Relaxed surfaces of BaZn2O3 (Cmc21)

Miller indices refer to the conventional cell with roughly a = 10.6 Å, b = 6.2 Å, c = 5.6 Å. A slab's termination, or an adsorbate's site, needn't be the most stable one. Unless it was free, the lattice is the bulk crystal's, which may come from another functional.

A (113) slab (12 Ba, 36 O and 24 Zn atoms), relaxed in r2SCAN with the first 27 atoms held:
72
Lattice="6.0878 0 0 -2.9484 16.7222 0 0 0 26.1377" pbc="T T F"
Zn -2.084 13.176 11.216
O 3.794 1.611 11.411
Ba 5.212 3.805 11.517
Ba 0.939 11.764 11.659
O -0.719 8.45 11.95
Zn 2.148 2.429 12.062
Zn 4.202 9.994 12.344
O 0.799 1.025 12.415
O 2.277 9.537 12.361
O 1.659 15.483 12.421
Zn 4.962 0.66 12.689
O 1.48 6.349 12.695
Zn 0.928 8.224 12.971
O -2.23 13.381 13.166
Ba -0.812 15.576 13.272
Ba 3.951 6.812 13.415
O 2.293 3.498 13.706
Zn 2.212 14.199 13.817
O -0.799 4.586 14.116
Zn 1.126 5.042 14.1
O -1.417 10.531 14.177
O 0.863 12.795 14.17
Zn -1.063 12.43 14.445
O 4.492 1.397 14.451
Zn 3.94 3.273 14.727
O 0.782 8.429 14.922
Ba 2.2 10.624 15.028
O -1.602 11.858 7.982
Ba 0.29 13.367 8.227
Ba 4.842 5.433 8.252
O 2.191 1.527 8.575
O -1.397 8.589 8.846
O 5.231 3.041 8.925
Zn -0.755 10.366 8.926
Zn 1.023 2.841 9.07
O 1.204 10.96 9.104
Zn 3.003 11.812 9.114
O 1.632 16.291 9.179
Zn 3.96 1.438 9.364
O 0.701 6.442 9.555
Ba 2.296 8.594 9.734
Ba -2.011 16.478 9.818
O 2.372 13.423 10.135
Zn -0.773 7.479 10.33
O 3.837 6.064 10.482
O -0.593 14.282 10.531
Zn 1.254 15.088 10.593
O 1.574 3.727 10.703
O -1.703 11.237 10.796
Zn 1.928 5.613 10.885
Ba 0.928 1.721 15.248
O 2.311 15.114 15.535
Zn -0.805 9.288 15.627
O 3.852 8.024 15.777
O -0.6 16.146 15.799
Zn 4.193 0.093 15.939
O 1.742 5.693 15.85
Zn -2.042 15.048 16.24
Zn 2.049 7.568 16.263
O -1.57 13.154 16.331
O 3.74 3.551 16.722
Ba 0.954 13.423 16.934
Ba -0.68 6.036 16.962
O -0.218 10.703 16.996
Zn 2.06 4.216 17.067
O 5.398 0.735 17.251
Zn -1.86 11.461 17.378
Zn 5.108 2.514 17.611
O 0.399 3.784 17.699
O 2.426 11.269 17.692
O 1.054 7.962 17.88
Zn 1.267 9.763 17.953

A (100) slab (4 Ba, 12 O and 8 Zn atoms), relaxed in r2SCAN with the first 10 atoms held:
24
Lattice="5.5876 0 0 0 6.0559 0 0 0 24.4756" pbc="T T F"
O 0.66 0.702 10.141
O 3.454 5.354 10.141
O 3.454 2.326 10.94
O 0.66 3.73 10.94
Zn 1.547 2.001 11.294
Zn 4.341 4.055 11.294
Ba 4.287 1.268 13.181
O 1.411 1.421 13.181
O 4.204 4.635 13.181
Ba 1.493 4.788 13.181
Ba 1.467 1.723 7.944
O 4.221 1.731 7.906
O 1.427 4.325 7.906
Ba 4.261 4.333 7.944
Zn 4.334 1.066 9.745
Zn 1.54 4.99 9.745
Zn 1.532 2.039 15.157
Zn 4.326 4.017 15.157
O 3.457 2.275 15.422
O 0.663 3.781 15.422
O 0.598 0.753 16.267
O 3.391 5.303 16.267
Zn 4.327 0.875 16.366
Zn 1.533 5.181 16.366
